Relaxed crystal structures

KNiSe2 (R-3m), relaxed in r2SCAN:
{"group": "R-3m", "cell": {"a": 3.724, "c": 22.306}, "sites": [["K", "3a", 0, 0, 0], ["Ni", "3b", 0, 0, 0.5], ["Se", "6c", 0, 0, 0.2234]]}

NaNiSe (P4/nmm), no spin, relaxed in r2SCAN:
{"group": "P4/nmm", "origin": 2, "cell": {"a": 3.96, "c": 6.741}, "sites": [["Ni", "2a", 0.75, 0.25, 0], ["Se", "2c", 0.25, 0.25, 0.2052], ["Na", "2c", 0.25, 0.25, 0.6594]]}

Ca2NiSe (Cmcm), relaxed in r2SCAN:
{"group": "Cmcm", "cell": {"a": 4.183, "b": 23.21, "c": 4.088}, "sites": [["Ca", "4c", 0, 0.0627, 0.25], ["Ca", "4c", 0, 0.3169, 0.25], ["Ni", "4c", 0, 0.4801, 0.25], ["Se", "4c", 0, 0.1885, 0.25]]}

Ca3Ni2Se2 (R-3m), relaxed in r2SCAN:
{"group": "R-3m", "cell": {"a": 4.03, "c": 33.151}, "sites": [["Ca", "3a", 0, 0, 0], ["Ca", "6c", 0, 0, 0.4398], ["Ni", "6c", 0, 0, 0.1666], ["Se", "6c", 0, 0, 0.2802]]}

Ba2NiSe (Cmcm), relaxed in r2SCAN:
{"group": "Cmcm", "cell": {"a": 4.646, "b": 26.543, "c": 4.499}, "sites": [["Ba", "4c", 0, 0.0618, 0.25], ["Ba", "4c", 0, 0.3123, 0.25], ["Ni", "4c", 0, 0.4871, 0.25], ["Se", "4c", 0, 0.1882, 0.25]]}

Sr5Ni2Se3 (Cmmm), relaxed in r2SCAN:
{"group": "Cmmm", "cell": {"a": 4.31, "b": 31.346, "c": 4.448}, "sites": [["Sr", "2a", 0, 0, 0], ["Sr", "4j", 0, 0.399, 0.5], ["Sr", "4i", 0, 0.1995, 0], ["Ni", "4j", 0, 0.2629, 0.5], ["Se", "2c", 0.5, 0, 0.5], ["Se", "4i", 0, 0.0995, 0]]}

Rb2Ni3Se4 (Fmmm), relaxed in r2SCAN:
{"group": "Fmmm", "cell": {"a": 6.13, "b": 10.446, "c": 14.041}, "sites": [["Rb", "8i", 0, 0, 0.3454], ["Ni", "4a", 0, 0, 0], ["Ni", "8e", 0.25, 0.25, 0], ["Se", "16m", 0, 0.1673, 0.1088]]}

RbNi3Se4 (P6/mmm), relaxed in r2SCAN:
{"group": "P6/mmm", "cell": {"a": 5.783, "c": 7.044}, "sites": [["Rb", "1b", 0, 0, 0.5], ["Ni", "3f", 0.5, 0, 0], ["Se", "4h", "1/3", "2/3", 0.2247]]}
